Relaxed structures: Sr2AlNbO6

In Sr2AlNbO6, one Nb atom in 4 was replaced by Cr or Ga. All runs used one cell of 40 atoms, in which the atoms and the lattice relaxed.

Sr2AlNbO6 (Fm-3m), relaxed in LC-ωPBE (our DFT code):
{"group": "Fm-3m", "cell": {"a": 7.757}, "sites": [["Al", "4a", 0, 0, 0], ["Nb", "4b", 0, 0, 0.5], ["O", "24e", 0, 0, 0.2468], ["Sr", "8c", 0.25, 0.25, 0.25]]}

Cr substituting for Nb in Sr2AlNbO6 (Fm-3m), 1 in 4, spin-polarized, relaxed in r2SCAN (our DFT code):
{"group": "Pm-3m", "cell": {"a": 7.737}, "sites": [["Al", "1a", 0, 0, 0], ["Al", "3c", 0, 0.5, 0.5], ["Cr", "1b", 0.5, 0.5, 0.5], ["Nb", "3d", 0, 0, 0.5], ["O", "6e", 0, 0, 0.2462], ["O", "6f", 0.2558, 0.5, 0.5], ["O", "12h", 0, 0.2565, 0.5], ["Sr", "8g", 0.2544, 0.2544, 0.2544]]}

Cr substituting for Nb in Sr2AlNbO6 (Fm-3m), 1 in 4, spin-polarized, relaxed in PBEsol (our DFT code):
{"group": "Pm-3m", "cell": {"a": 7.714}, "sites": [["Al", "1a", 0, 0, 0], ["Al", "3c", 0, 0.5, 0.5], ["Cr", "1b", 0.5, 0.5, 0.5], ["Nb", "3d", 0, 0, 0.5], ["O", "6e", 0, 0, 0.2462], ["O", "6f", 0.2561, 0.5, 0.5], ["O", "12h", 0, 0.2564, 0.5], ["Sr", "8g", 0.2544, 0.2544, 0.2544]]}

Cr substituting for Nb in Sr2AlNbO6 (Fm-3m), 1 in 4, spin-polarized, relaxed in r2SCAN+rVV10 (our DFT code):
{"group": "Pm-3m", "cell": {"a": 7.717}, "sites": [["Al", "1a", 0, 0, 0], ["Al", "3c", 0, 0.5, 0.5], ["Cr", "1b", 0.5, 0.5, 0.5], ["Nb", "3d", 0, 0, 0.5], ["O", "6e", 0, 0, 0.2459], ["O", "6f", 0.2556, 0.5, 0.5], ["O", "12h", 0, 0.2566, 0.5], ["Sr", "8g", 0.2543, 0.2543, 0.2543]]}

Cr substituting for Nb in Sr2AlNbO6 (Fm-3m), 1 in 4, spin-polarized, relaxed in HSE06 (VASP):
{"group": "Pm-3m", "cell": {"a": 7.723}, "sites": [["Al", "1a", 0, 0, 0], ["Al", "3c", 0, 0.5, 0.5], ["Cr", "1b", 0.5, 0.5, 0.5], ["Nb", "3d", 0, 0, 0.5], ["O", "6e", 0, 0, 0.2471], ["O", "6f", 0.2576, 0.5, 0.5], ["O", "12h", 0, 0.2557, 0.5], ["Sr", "8g", 0.2544, 0.2544, 0.2544]]}

Ga substituting for Nb in Sr2AlNbO6 (Fm-3m), 1 in 4, spin-polarized, relaxed in r2SCAN (our DFT code):
{"group": "Pm-3m", "cell": {"a": 7.771}, "sites": [["Al", "1a", 0, 0, 0], ["Al", "3c", 0, 0.5, 0.5], ["Ga", "1b", 0.5, 0.5, 0.5], ["Nb", "3d", 0, 0, 0.5], ["O", "6e", 0, 0, 0.246], ["O", "6f", 0.2445, 0.5, 0.5], ["O", "12h", 0, 0.2548, 0.5], ["Sr", "8g", 0.2551, 0.2551, 0.2551]]}

Ga substituting for Nb in Sr2AlNbO6 (Fm-3m), 1 in 4, spin-polarized, relaxed in PBEsol (our DFT code) (doubtful):
{"group": "Pm-3m", "cell": {"a": 7.75}, "sites": [["Al", "1a", 0, 0, 0], ["Al", "3c", 0, 0.5, 0.5], ["Ga", "1b", 0.5, 0.5, 0.5], ["Nb", "3d", 0, 0, 0.5], ["O", "6e", 0, 0, 0.246], ["O", "6f", 0.2442, 0.5, 0.5], ["O", "12h", 0, 0.2547, 0.5], ["Sr", "8g", 0.2558, 0.2558, 0.2558]]}

Ga substituting for Nb in Sr2AlNbO6 (Fm-3m), 1 in 4, spin-polarized, relaxed in r2SCAN+rVV10 (our DFT code):
{"group": "Pm-3m", "cell": {"a": 7.75}, "sites": [["Al", "1a", 0, 0, 0], ["Al", "3c", 0, 0.5, 0.5], ["Ga", "1b", 0.5, 0.5, 0.5], ["Nb", "3d", 0, 0, 0.5], ["O", "6e", 0, 0, 0.2458], ["O", "6f", 0.2446, 0.5, 0.5], ["O", "12h", 0, 0.255, 0.5], ["Sr", "8g", 0.255, 0.255, 0.255]]}
